Relaxed structures from a DFT study of an adlayer of atomic Si on Mo/Si-terminated tetragonal MoSi2(110)

They can include metastable forms and reference structures, such as a clean host or a free molecule. Learned potentials proposed many of the starting structures, and made any amorphous part.

A slab (Mo28Si66), relaxed in rev-vdW-DF2 with the first 42 atoms held:
94
Lattice="12.0174 0 0 -6.0044 10.4182 0 0 0 22.5" pbc="T T F"
Si 10.746 0.245 6
Mo 8.155 0.744 6
Si 5.564 1.243 6
Si 3.021 1.733 6
Mo 0.43 2.232 6
Si 9.857 2.732 6
Si 7.314 3.222 6
Mo 4.723 3.721 6
Si 2.132 4.22 6
Si -0.411 4.71 6
Mo -3.002 5.209 6
Si 6.424 5.708 6
Si 3.881 6.198 6
Mo 1.29 6.697 6
Si -1.301 7.197 6
Si -3.844 7.686 6
Mo 5.583 8.186 6
Si 2.992 8.685 6
Si 0.449 9.175 6
Mo -2.142 9.674 6
Si -4.733 10.173 6
Mo 0 0 8.274
Si 9.426 0.499 8.274
Si 6.884 0.989 8.274
Mo 4.293 1.488 8.274
Si 1.702 1.988 8.274
Si -0.841 2.477 8.274
Mo 8.585 2.977 8.274
Si 5.994 3.476 8.274
Si 3.451 3.966 8.274
Mo 0.86 4.465 8.274
Si -1.731 4.964 8.274
Si 7.744 5.454 8.274
Mo 5.153 5.953 8.274
Si 2.562 6.452 8.274
Si 0.019 6.942 8.274
Mo -2.572 7.441 8.274
Si 6.854 7.941 8.274
Si 4.312 8.431 8.274
Mo 1.721 8.93 8.274
Si -0.871 9.429 8.274
Si -3.413 9.919 8.274
Mo 8.14 0.737 10.539
Si 3.022 1.745 10.543
Mo 0.422 2.237 10.541
Mo 4.736 3.732 10.512
Si 2.17 4.215 10.543
Si -0.385 4.692 10.501
Mo -2.997 5.212 10.51
Si 6.42 5.708 10.545
Mo 1.296 6.699 10.528
Si -1.295 7.204 10.524
Si -4.744 10.183 10.541
Si 10.714 0.257 10.561
Si 5.585 1.244 10.567
Si 9.845 2.73 10.576
Si 7.303 3.227 10.583
Si 3.878 6.21 10.571
Si -3.857 7.684 10.554
Mo 5.578 8.186 10.556
Si 2.984 8.682 10.581
Si 0.452 9.171 10.587
Mo -2.141 9.675 10.551
Si -1.63 4.942 12.649
Mo 12.014 0.002 12.748
Mo 4.29 1.5 12.719
Mo 0.882 4.439 12.724
Si -0.007 6.862 12.746
Mo -2.595 7.399 12.738
Si 1.75 2.023 12.825
Mo 8.598 3.055 12.765
Si 3.529 3.985 12.835
Si 7.707 5.437 12.754
Mo 5.178 5.97 12.759
Si 4.256 8.445 12.835
Mo 1.683 8.876 12.819
Si -3.456 9.902 12.761
Si 9.317 0.516 12.883
Si 6.904 1.027 12.923
Si -0.948 2.396 12.912
Si 5.967 3.478 12.881
Si 2.577 6.406 12.876
Si 6.896 7.963 12.884
Si -0.851 9.482 12.852
Si 3.593 0.36 14.822
Si 0.385 2.973 14.842
Si -2.654 4.792 14.782
Si 0.486 7.777 14.943
Si -0.088 5.348 14.961
Si 6.025 6.925 14.967
Si 5.812 9.27 14.95
Si 1.209 0.723 15.091
Si -1.815 8.505 15.113
Si -3.569 6.938 15.166

A slab (Mo28Si66), relaxed in rev-vdW-DF2 with the first 42 atoms held:
94
Lattice="12.0174 0 0 -6.0044 10.4182 0 0 0 22.5" pbc="T T F"
Si 10.746 0.245 6
Mo 8.155 0.744 6
Si 5.564 1.243 6
Si 3.021 1.733 6
Mo 0.43 2.232 6
Si 9.857 2.732 6
Si 7.314 3.222 6
Mo 4.723 3.721 6
Si 2.132 4.22 6
Si -0.411 4.71 6
Mo -3.002 5.209 6
Si 6.424 5.708 6
Si 3.881 6.198 6
Mo 1.29 6.697 6
Si -1.301 7.197 6
Si -3.844 7.686 6
Mo 5.583 8.186 6
Si 2.992 8.685 6
Si 0.449 9.175 6
Mo -2.142 9.674 6
Si -4.733 10.173 6
Mo 0 0 8.274
Si 9.426 0.499 8.274
Si 6.884 0.989 8.274
Mo 4.293 1.488 8.274
Si 1.702 1.988 8.274
Si -0.841 2.477 8.274
Mo 8.585 2.977 8.274
Si 5.994 3.476 8.274
Si 3.451 3.966 8.274
Mo 0.86 4.465 8.274
Si -1.731 4.964 8.274
Si 7.744 5.454 8.274
Mo 5.153 5.953 8.274
Si 2.562 6.452 8.274
Si 0.019 6.942 8.274
Mo -2.572 7.441 8.274
Si 6.854 7.941 8.274
Si 4.312 8.431 8.274
Mo 1.721 8.93 8.274
Si -0.871 9.429 8.274
Si -3.413 9.919 8.274
Mo 8.14 0.737 10.539
Si 3.022 1.745 10.544
Mo 0.422 2.237 10.541
Mo 4.736 3.732 10.512
Si 2.17 4.215 10.543
Si -0.385 4.692 10.501
Mo -2.997 5.212 10.51
Si 6.42 5.708 10.546
Mo 1.296 6.699 10.528
Si -1.295 7.204 10.524
Si -4.744 10.184 10.541
Si 10.714 0.257 10.562
Si 5.586 1.244 10.567
Si 9.845 2.73 10.576
Si 7.304 3.227 10.583
Si 3.878 6.21 10.571
Si -3.857 7.684 10.554
Mo 5.578 8.186 10.556
Si 2.984 8.682 10.581
Si 0.452 9.171 10.587
Mo -2.141 9.675 10.552
Si -1.63 4.942 12.648
Mo 12.014 0.002 12.749
Mo 4.291 1.5 12.719
Mo 0.882 4.439 12.724
Si -0.007 6.862 12.745
Mo -2.594 7.399 12.739
Si 1.75 2.024 12.825
Mo 8.598 3.055 12.765
Si 3.529 3.985 12.835
Si 7.708 5.437 12.756
Mo 5.178 5.971 12.759
Si 4.257 8.445 12.836
Mo 1.683 8.876 12.819
Si -3.456 9.902 12.761
Si 9.317 0.516 12.882
Si 6.904 1.027 12.923
Si -0.948 2.396 12.912
Si 5.968 3.479 12.88
Si 2.577 6.406 12.875
Si 6.896 7.964 12.884
Si -0.851 9.483 12.852
Si 3.593 0.362 14.821
Si 0.386 2.974 14.843
Si -2.652 4.796 14.782
Si 0.485 7.779 14.942
Si -0.088 5.349 14.96
Si 6.022 6.925 14.968
Si 5.815 9.269 14.951
Si 1.209 0.724 15.091
Si -1.816 8.506 15.111
Si -3.571 6.94 15.168

A slab (Mo28Si66), relaxed in rev-vdW-DF2 with the first 42 atoms held:
94
Lattice="12.0174 0 0 -6.0044 10.4182 0 0 0 22.5" pbc="T T F"
Si 10.746 0.245 6
Mo 8.155 0.744 6
Si 5.564 1.243 6
Si 3.021 1.733 6
Mo 0.43 2.232 6
Si 9.857 2.732 6
Si 7.314 3.222 6
Mo 4.723 3.721 6
Si 2.132 4.22 6
Si -0.411 4.71 6
Mo -3.002 5.209 6
Si 6.424 5.708 6
Si 3.881 6.198 6
Mo 1.29 6.697 6
Si -1.301 7.197 6
Si -3.844 7.686 6
Mo 5.583 8.186 6
Si 2.992 8.685 6
Si 0.449 9.175 6
Mo -2.142 9.674 6
Si -4.733 10.173 6
Mo 0 0 8.274
Si 9.426 0.499 8.274
Si 6.884 0.989 8.274
Mo 4.293 1.488 8.274
Si 1.702 1.988 8.274
Si -0.841 2.477 8.274
Mo 8.585 2.977 8.274
Si 5.994 3.476 8.274
Si 3.451 3.966 8.274
Mo 0.86 4.465 8.274
Si -1.731 4.964 8.274
Si 7.744 5.454 8.274
Mo 5.153 5.953 8.274
Si 2.562 6.452 8.274
Si 0.019 6.942 8.274
Mo -2.572 7.441 8.274
Si 6.854 7.941 8.274
Si 4.312 8.431 8.274
Mo 1.721 8.93 8.274
Si -0.871 9.429 8.274
Si -3.413 9.919 8.274
Mo 0.425 2.223 10.525
Mo 4.725 3.72 10.512
Si 2.165 4.202 10.542
Si -0.385 4.694 10.481
Mo -3 5.238 10.508
Si 6.415 5.7 10.519
Mo 1.302 6.697 10.512
Si -1.305 7.21 10.508
Si 10.72 0.241 10.562
Mo 8.147 0.732 10.578
Si 5.58 1.251 10.581
Si 3.013 1.73 10.563
Si 9.855 2.736 10.559
Si 7.298 3.223 10.575
Si 3.869 6.189 10.56
Si -3.843 7.689 10.575
Mo 5.577 8.179 10.575
Si 2.975 8.685 10.59
Si 0.454 9.18 10.577
Mo -2.146 9.66 10.563
Si -4.737 10.181 10.572
Si -1.664 4.896 12.608
Si 0.025 6.89 12.615
Mo 4.269 1.514 12.737
Mo 8.61 3.091 12.746
Mo 0.841 4.456 12.698
Si 7.691 5.452 12.714
Mo 5.183 5.933 12.727
Si 9.468 0.782 12.826
Si 1.703 2.075 12.849
Mo -2.535 7.397 12.847
Si 4.238 8.263 12.787
Si -0.824 9.569 12.792
Mo 5.993 10.406 12.756
Si -0.809 2.509 12.865
Si 5.956 3.462 12.879
Si 3.495 3.977 12.868
Si 2.558 6.355 12.908
Si 6.893 7.931 12.868
Mo 1.661 8.84 12.882
Si -3.468 9.907 12.883
Si 6.917 1.072 12.982
Si 3.485 9.701 14.55
Si 9.233 4.819 14.74
Si -0.269 5.457 14.666
Si -0.02 7.956 14.751
Si 3.55 0.522 14.913
Si 1.189 0.56 14.891
Si 5.895 6.961 14.937
Si -3.745 6.926 15.193
Si -2.184 8.636 15.281
Si 5.629 9.296 15.298

A slab (Mo28Si70), relaxed in rev-vdW-DF2 with the first 42 atoms held:
98
Lattice="12.0174 0 0 -6.0044 10.4182 0 0 0 22.5" pbc="T T F"
Si 10.746 0.245 6
Mo 8.155 0.744 6
Si 5.564 1.243 6
Si 3.021 1.733 6
Mo 0.43 2.232 6
Si 9.857 2.732 6
Si 7.314 3.222 6
Mo 4.723 3.721 6
Si 2.132 4.22 6
Si -0.411 4.71 6
Mo -3.002 5.209 6
Si 6.424 5.708 6
Si 3.881 6.198 6
Mo 1.29 6.697 6
Si -1.301 7.197 6
Si -3.844 7.686 6
Mo 5.583 8.186 6
Si 2.992 8.685 6
Si 0.449 9.175 6
Mo -2.142 9.674 6
Si -4.733 10.173 6
Mo 0 0 8.274
Si 9.426 0.499 8.274
Si 6.884 0.989 8.274
Mo 4.293 1.488 8.274
Si 1.702 1.988 8.274
Si -0.841 2.477 8.274
Mo 8.585 2.977 8.274
Si 5.994 3.476 8.274
Si 3.451 3.966 8.274
Mo 0.86 4.465 8.274
Si -1.731 4.964 8.274
Si 7.744 5.454 8.274
Mo 5.153 5.953 8.274
Si 2.562 6.452 8.274
Si 0.019 6.942 8.274
Mo -2.572 7.441 8.274
Si 6.854 7.941 8.274
Si 4.312 8.431 8.274
Mo 1.721 8.93 8.274
Si -0.871 9.429 8.274
Si -3.413 9.919 8.274
Si 10.776 0.236 10.53
Mo 8.173 0.748 10.539
Si 5.572 1.246 10.523
Si 3.016 1.729 10.548
Si 9.865 2.733 10.547
Mo 4.724 3.736 10.538
Si 2.127 4.22 10.548
Si -0.422 4.714 10.55
Si 3.872 6.2 10.52
Si -1.303 7.198 10.537
Si -3.832 7.695 10.519
Mo 5.581 8.179 10.535
Si 2.967 8.689 10.523
Mo -2.136 9.683 10.539
Mo 0.432 2.229 10.55
Si 7.313 3.21 10.563
Mo 9.005 5.196 10.568
Si 6.418 5.706 10.568
Mo 1.278 6.699 10.555
Si 0.431 9.18 10.581
Si -4.699 10.173 10.576
Si 9.538 0.478 12.728
Mo 4.294 1.528 12.731
Mo -2.599 7.414 12.729
Si 6.943 7.944 12.709
Si 4.227 8.437 12.704
Si 6.82 0.945 12.755
Si 1.771 2.022 12.826
Si -0.822 2.458 12.832
Mo 8.578 2.911 12.818
Si 3.403 3.984 12.796
Mo 0.876 4.49 12.786
Si -1.717 4.97 12.828
Si 7.681 5.432 12.84
Mo 5.149 5.973 12.807
Si 2.6 6.477 12.78
Si -0.095 6.985 12.83
Mo 1.724 8.945 12.779
Mo 6.013 10.376 12.811
Si 6.002 3.462 12.854
Si -0.901 9.402 12.878
Si -3.338 9.858 13.041
Si 1.275 7.038 14.738
Si 5.556 8.203 14.666
Si 8.345 0.238 14.759
Si -3.169 6.197 14.884
Si 3.086 0.986 14.985
Si 0.638 1.338 14.98
Si 4.465 4.638 15.028
Si 5.119 2.362 15.088
Si -0.109 3.577 15.076
Si 9.474 3.916 15.118
Si 7.584 2.404 15.243
Si 1.949 4.824 15.187
Si 6.36 6.072 15.252
Si 4.79 10.345 15.28

A slab (Mo28Si70), relaxed in rev-vdW-DF2 with the first 42 atoms held:
98
Lattice="12.0174 0 0 -6.0044 10.4182 0 0 0 22.5" pbc="T T F"
Si 10.746 0.245 6
Mo 8.155 0.744 6
Si 5.564 1.243 6
Si 3.021 1.733 6
Mo 0.43 2.232 6
Si 9.857 2.732 6
Si 7.314 3.222 6
Mo 4.723 3.721 6
Si 2.132 4.22 6
Si -0.411 4.71 6
Mo -3.002 5.209 6
Si 6.424 5.708 6
Si 3.881 6.198 6
Mo 1.29 6.697 6
Si -1.301 7.197 6
Si -3.844 7.686 6
Mo 5.583 8.186 6
Si 2.992 8.685 6
Si 0.449 9.175 6
Mo -2.142 9.674 6
Si -4.733 10.173 6
Mo 0 0 8.274
Si 9.426 0.499 8.274
Si 6.884 0.989 8.274
Mo 4.293 1.488 8.274
Si 1.702 1.988 8.274
Si -0.841 2.477 8.274
Mo 8.585 2.977 8.274
Si 5.994 3.476 8.274
Si 3.451 3.966 8.274
Mo 0.86 4.465 8.274
Si -1.731 4.964 8.274
Si 7.744 5.454 8.274
Mo 5.153 5.953 8.274
Si 2.562 6.452 8.274
Si 0.019 6.942 8.274
Mo -2.572 7.441 8.274
Si 6.854 7.941 8.274
Si 4.312 8.431 8.274
Mo 1.721 8.93 8.274
Si -0.871 9.429 8.274
Si -3.413 9.919 8.274
Mo 8.155 0.744 10.539
Mo 0.431 2.223 10.538
Si 7.305 3.224 10.531
Mo 4.706 3.717 10.543
Si 2.134 4.228 10.527
Si -0.416 4.713 10.545
Mo 9.003 5.201 10.513
Mo 1.302 6.706 10.513
Si -1.296 7.193 10.545
Si -3.846 7.679 10.527
Mo 5.599 8.19 10.542
Si 3.001 8.682 10.531
Mo -2.142 9.684 10.538
Si 10.749 0.243 10.573
Si 5.561 1.246 10.574
Si 3.007 1.73 10.56
Si 9.859 2.727 10.559
Si 6.427 5.706 10.582
Si 3.879 6.2 10.582
Si 0.447 9.18 10.56
Si -4.719 10.176 10.56
Mo 8.572 2.973 12.739
Mo 0.823 4.487 12.709
Mo -2.535 7.419 12.709
Mo 1.733 8.933 12.739
Mo 4.297 1.51 12.802
Si 1.71 2.026 12.842
Si 6.053 3.51 12.777
Si 3.321 3.991 12.812
Si -1.738 4.972 12.794
Mo 5.153 5.953 12.785
Si 0.025 6.935 12.793
Si 6.985 7.916 12.813
Si 4.253 8.396 12.777
Si -3.422 9.881 12.842
Mo 6.009 10.397 12.801
Si 9.463 0.491 12.872
Si 6.847 0.998 12.872
Si -0.887 2.459 12.854
Si 7.743 5.463 12.86
Si 2.562 6.443 12.861
Si -0.825 9.447 12.855
Si 4.692 4.013 14.707
Si 5.613 7.89 14.709
Si -0.014 3.314 15.005
Si -1.698 8.591 15.005
Si 3.377 0.418 15.088
Si 0.915 1.07 15.087
Si 7.831 1.903 15.088
Si 9.481 3.72 15.065
Si 0.361 5.733 15.06
Si -2.066 6.173 15.059
Si 0.827 8.185 15.065
Si 2.477 10.002 15.088
Si 5.348 1.826 15.198
Si 4.96 10.076 15.197

A slab (Mo28Si70), relaxed in rev-vdW-DF2 with the first 42 atoms held:
98
Lattice="12.0174 0 0 -6.0044 10.4182 0 0 0 22.5" pbc="T T F"
Si 10.746 0.245 6
Mo 8.155 0.744 6
Si 5.564 1.243 6
Si 3.021 1.733 6
Mo 0.43 2.232 6
Si 9.857 2.732 6
Si 7.314 3.222 6
Mo 4.723 3.721 6
Si 2.132 4.22 6
Si -0.411 4.71 6
Mo -3.002 5.209 6
Si 6.424 5.708 6
Si 3.881 6.198 6
Mo 1.29 6.697 6
Si -1.301 7.197 6
Si -3.844 7.686 6
Mo 5.583 8.186 6
Si 2.992 8.685 6
Si 0.449 9.175 6
Mo -2.142 9.674 6
Si -4.733 10.173 6
Mo 0 0 8.274
Si 9.426 0.499 8.274
Si 6.884 0.989 8.274
Mo 4.293 1.488 8.274
Si 1.702 1.988 8.274
Si -0.841 2.477 8.274
Mo 8.585 2.977 8.274
Si 5.994 3.476 8.274
Si 3.451 3.966 8.274
Mo 0.86 4.465 8.274
Si -1.731 4.964 8.274
Si 7.744 5.454 8.274
Mo 5.153 5.953 8.274
Si 2.562 6.452 8.274
Si 0.019 6.942 8.274
Mo -2.572 7.441 8.274
Si 6.854 7.941 8.274
Si 4.312 8.431 8.274
Mo 1.721 8.93 8.274
Si -0.871 9.429 8.274
Si -3.413 9.919 8.274
Si 3.008 1.736 10.536
Mo 0.421 2.214 10.541
Mo 4.726 3.732 10.523
Si 2.126 4.228 10.489
Si -0.416 4.707 10.491
Mo 9.003 5.204 10.53
Mo 1.297 6.703 10.523
Si -1.283 7.197 10.534
Si -3.824 7.685 10.524
Mo -2.139 9.679 10.542
Si 10.742 0.237 10.598
Mo 8.152 0.754 10.574
Si 5.564 1.258 10.562
Si 9.856 2.719 10.593
Si 7.324 3.221 10.571
Si 6.412 5.705 10.568
Si 3.876 6.212 10.595
Mo 5.592 8.184 10.554
Si 2.992 8.688 10.555
Si 0.45 9.177 10.555
Si -4.727 10.175 10.552
Si 3.354 4.011 12.661
Mo 0.848 4.476 12.682
Si -1.647 4.937 12.677
Si 6.963 7.905 12.722
Si 6.795 0.976 12.849
Mo 4.28 1.577 12.758
Si 1.69 2.021 12.814
Mo 8.592 3.018 12.836
Si 6.02 3.513 12.794
Si 7.705 5.441 12.814
Mo 5.13 5.946 12.829
Si 0.028 6.947 12.826
Mo -2.569 7.4 12.758
Si 4.255 8.402 12.806
Mo 1.713 8.925 12.764
Si -0.848 9.459 12.828
Si -3.407 9.907 12.83
Mo 6.027 10.359 12.841
Si 9.459 0.516 12.91
Si -0.848 2.478 12.893
Si 2.542 6.456 12.908
Si 4.31 3.947 14.811
Si -2.622 5.208 14.794
Si 5.843 7.826 14.793
Si 7.724 1.651 14.944
Si 3.438 0.384 15.04
Si 1.604 3.561 15.012
Si 0.162 5.49 15.009
Si -1.628 8.612 15.036
Si 1.042 1.105 15.08
Si 0.778 7.942 15.106
Si 2.529 9.827 15.134
Si 5.3 1.833 15.193
Si -3.617 7.346 15.156
Si 5.04 10.01 15.261

A slab (Mo28Si70), relaxed in rev-vdW-DF2 with the first 42 atoms held:
98
Lattice="12.0174 0 0 -6.0044 10.4182 0 0 0 22.5" pbc="T T F"
Si 10.746 0.245 6
Mo 8.155 0.744 6
Si 5.564 1.243 6
Si 3.021 1.733 6
Mo 0.43 2.232 6
Si 9.857 2.732 6
Si 7.314 3.222 6
Mo 4.723 3.721 6
Si 2.132 4.22 6
Si -0.411 4.71 6
Mo -3.002 5.209 6
Si 6.424 5.708 6
Si 3.881 6.198 6
Mo 1.29 6.697 6
Si -1.301 7.197 6
Si -3.844 7.686 6
Mo 5.583 8.186 6
Si 2.992 8.685 6
Si 0.449 9.175 6
Mo -2.142 9.674 6
Si -4.733 10.173 6
Mo 0 0 8.274
Si 9.426 0.499 8.274
Si 6.884 0.989 8.274
Mo 4.293 1.488 8.274
Si 1.702 1.988 8.274
Si -0.841 2.477 8.274
Mo 8.585 2.977 8.274
Si 5.994 3.476 8.274
Si 3.451 3.966 8.274
Mo 0.86 4.465 8.274
Si -1.731 4.964 8.274
Si 7.744 5.454 8.274
Mo 5.153 5.953 8.274
Si 2.562 6.452 8.274
Si 0.019 6.942 8.274
Mo -2.572 7.441 8.274
Si 6.854 7.941 8.274
Si 4.312 8.431 8.274
Mo 1.721 8.93 8.274
Si -0.871 9.429 8.274
Si -3.413 9.919 8.274
Si 10.77 0.238 10.53
Mo 8.167 0.745 10.55
Mo 0.43 2.232 10.536
Mo 4.71 3.718 10.548
Si 2.107 4.225 10.529
Si -0.439 4.712 10.535
Mo 8.998 5.185 10.542
Mo 1.29 6.701 10.546
Si -1.297 7.199 10.502
Si -3.847 7.682 10.502
Mo 5.584 8.181 10.546
Mo -2.124 9.697 10.543
Si -4.705 10.169 10.535
Si 5.564 1.243 10.569
Si 3.019 1.73 10.551
Si 9.859 2.733 10.551
Si 7.314 3.22 10.566
Si 6.428 5.697 10.589
Si 3.886 6.197 10.555
Si 2.988 8.685 10.555
Si 0.446 9.185 10.59
Si 9.545 0.485 12.727
Si 3.331 3.979 12.723
Si -0.07 6.963 12.736
Mo -2.572 7.44 12.651
Si 6.945 7.916 12.735
Si 6.848 0.972 12.809
Mo 4.295 1.554 12.817
Si 1.709 1.988 12.817
Si -0.849 2.473 12.816
Mo 8.583 2.912 12.813
Si 6.031 3.492 12.802
Mo 0.83 4.487 12.76
Mo 5.129 5.933 12.801
Si 2.598 6.475 12.812
Si 4.276 8.405 12.809
Mo 1.746 8.946 12.803
Mo -5.974 10.392 12.761
Si -1.747 5.01 12.863
Si -3.397 9.869 12.863
Si 7.698 5.478 12.995
Si -0.824 9.402 12.993
Si 8.453 0.137 14.819
Si 4.43 4.302 14.809
Si 1.153 6.938 14.757
Si 5.72 7.939 14.755
Si -3.014 6.293 14.967
Si -2.13 8.584 14.966
Si 3.255 0.57 15.064
Si 0.821 1.106 15.062
Si 0.038 3.355 15.06
Si 9.62 3.887 15.064
Si 1.959 4.731 15.125
Si 4.916 10.145 15.127
Si 7.697 2.338 15.246
Si 5.188 2.106 15.251

A slab (Mo28Si73), relaxed in rev-vdW-DF2 with the first 42 atoms held:
101
Lattice="12.0174 0 0 -6.0044 10.4182 0 0 0 22.5" pbc="T T F"
Si 10.746 0.245 6
Mo 8.155 0.744 6
Si 5.564 1.243 6
Si 3.021 1.733 6
Mo 0.43 2.232 6
Si 9.857 2.732 6
Si 7.314 3.222 6
Mo 4.723 3.721 6
Si 2.132 4.22 6
Si -0.411 4.71 6
Mo -3.002 5.209 6
Si 6.424 5.708 6
Si 3.881 6.198 6
Mo 1.29 6.697 6
Si -1.301 7.197 6
Si -3.844 7.686 6
Mo 5.583 8.186 6
Si 2.992 8.685 6
Si 0.449 9.175 6
Mo -2.142 9.674 6
Si -4.733 10.173 6
Mo 0 0 8.274
Si 9.426 0.499 8.274
Si 6.884 0.989 8.274
Mo 4.293 1.488 8.274
Si 1.702 1.988 8.274
Si -0.841 2.477 8.274
Mo 8.585 2.977 8.274
Si 5.994 3.476 8.274
Si 3.451 3.966 8.274
Mo 0.86 4.465 8.274
Si -1.731 4.964 8.274
Si 7.744 5.454 8.274
Mo 5.153 5.953 8.274
Si 2.562 6.452 8.274
Si 0.019 6.942 8.274
Mo -2.572 7.441 8.274
Si 6.854 7.941 8.274
Si 4.312 8.431 8.274
Mo 1.721 8.93 8.274
Si -0.871 9.429 8.274
Si -3.413 9.919 8.274
Si 10.738 0.247 10.549
Mo 8.156 0.761 10.538
Si 5.575 1.234 10.526
Si 3.004 1.729 10.512
Mo 0.419 2.235 10.515
Mo 4.725 3.74 10.527
Si 2.139 4.223 10.532
Si -0.404 4.715 10.516
Mo 1.294 6.703 10.533
Si 0.453 9.171 10.544
Mo -2.139 9.653 10.529
Si -4.728 10.178 10.549
Si 9.853 2.727 10.567
Si 7.306 3.218 10.553
Mo 9.01 5.201 10.563
Si 6.398 5.706 10.559
Si 3.876 6.201 10.585
Si -1.281 7.206 10.556
Si -3.828 7.686 10.569
Mo 5.589 8.171 10.568
Si 3.014 8.68 10.572
Mo -0.008 0.049 12.739
Mo 4.259 1.485 12.657
Mo 0.872 4.466 12.713
Si -1.636 4.985 12.73
Si 9.436 0.506 12.826
Si 6.832 0.957 12.829
Si 1.72 1.991 12.763
Si 5.973 3.424 12.79
Si 3.419 3.906 12.805
Si 7.674 5.506 12.757
Mo -2.548 7.409 12.822
Si 6.921 7.978 12.823
Mo 1.744 8.93 12.751
Si -0.811 9.492 12.798
Si -3.433 9.894 12.826
Si -0.883 2.503 12.861
Mo 8.535 2.956 12.879
Mo 5.159 5.956 12.892
Si 2.582 6.462 12.869
Si 0.009 6.944 12.869
Si 4.304 8.413 12.931
Si -3.011 5.31 14.719
Si 3.309 0.492 15.043
Si 0.894 0.971 15.048
Si 4.438 2.535 14.978
Si 0.361 3.352 15.02
Si 3.694 4.915 15.038
Si -1.453 8.792 15.012
Si 6.723 3.315 15.131
Si 1.404 5.539 15.083
Si 0.887 7.964 15.082
Si 2.659 9.653 15.063
Si 5.116 9.725 15.088
Si 8.303 1.608 15.24
Si 9.986 3.237 15.222
Si 6.33 7.718 15.151
Si 5.838 5.518 15.526
Si -3.296 7.476 15.511

A slab (Mo28Si73), relaxed in rev-vdW-DF2 with the first 42 atoms held:
101
Lattice="12.0174 0 0 -6.0044 10.4182 0 0 0 22.5" pbc="T T F"
Si 10.746 0.245 6
Mo 8.155 0.744 6
Si 5.564 1.243 6
Si 3.021 1.733 6
Mo 0.43 2.232 6
Si 9.857 2.732 6
Si 7.314 3.222 6
Mo 4.723 3.721 6
Si 2.132 4.22 6
Si -0.411 4.71 6
Mo -3.002 5.209 6
Si 6.424 5.708 6
Si 3.881 6.198 6
Mo 1.29 6.697 6
Si -1.301 7.197 6
Si -3.844 7.686 6
Mo 5.583 8.186 6
Si 2.992 8.685 6
Si 0.449 9.175 6
Mo -2.142 9.674 6
Si -4.733 10.173 6
Mo 0 0 8.274
Si 9.426 0.499 8.274
Si 6.884 0.989 8.274
Mo 4.293 1.488 8.274
Si 1.702 1.988 8.274
Si -0.841 2.477 8.274
Mo 8.585 2.977 8.274
Si 5.994 3.476 8.274
Si 3.451 3.966 8.274
Mo 0.86 4.465 8.274
Si -1.731 4.964 8.274
Si 7.744 5.454 8.274
Mo 5.153 5.953 8.274
Si 2.562 6.452 8.274
Si 0.019 6.942 8.274
Mo -2.572 7.441 8.274
Si 6.854 7.941 8.274
Si 4.312 8.431 8.274
Mo 1.721 8.93 8.274
Si -0.871 9.429 8.274
Si -3.413 9.919 8.274
Si 10.746 0.245 10.516
Mo 8.159 0.74 10.508
Si 5.571 1.244 10.547
Si 3.015 1.734 10.54
Mo 0.43 2.265 10.527
Si 9.857 2.726 10.527
Si 7.286 3.216 10.543
Mo 4.712 3.737 10.549
Mo 9.002 5.208 10.542
Mo 1.274 6.687 10.542
Mo 5.599 8.164 10.531
Si 3.009 8.682 10.533
Si 0.448 9.172 10.542
Si -4.698 10.17 10.514
Si 2.109 4.24 10.576
Si -0.428 4.718 10.572
Si 6.418 5.704 10.566
Si 3.886 6.206 10.585
Si -1.318 7.185 10.596
Si -3.839 7.676 10.563
Mo -2.129 9.658 10.552
Mo 0.052 0.022 12.643
Mo 4.278 1.506 12.729
Mo 8.562 2.927 12.695
Mo 1.802 8.934 12.7
Si 9.502 0.505 12.811
Si 6.875 0.95 12.817
Si 1.72 1.998 12.8
Si -0.907 2.413 12.791
Si 3.365 3.936 12.814
Si 7.683 5.387 12.839
Si 2.582 6.484 12.828
Si -0.01 7.017 12.839
Si 6.896 7.985 12.839
Si 4.339 8.462 12.788
Si -3.418 9.909 12.838
Si 6.011 3.486 12.856
Mo 0.827 4.525 12.878
Si -1.759 4.934 12.852
Mo 5.099 5.941 12.862
Mo -2.582 7.402 12.865
Si -0.734 9.452 12.881
Si -1.937 9.196 14.861
Si 0.737 0.923 15.012
Si -0.311 3.075 15.026
Si 4.221 4.331 15.046
Si 5.21 9.565 14.964
Si 2.722 10.144 15.022
Si 3.238 0.921 15.128
Si 7.712 1.932 15.052
Si 5.262 2.238 15.066
Si 9.285 3.72 15.063
Si 8.317 5.966 15.129
Si 0.493 6.157 15.12
Si 6.278 7.304 15.083
Si 2.075 7.894 15.081
Si 4.116 6.599 15.278
Si 1.714 4.207 15.361
Si -1.701 7.002 15.436
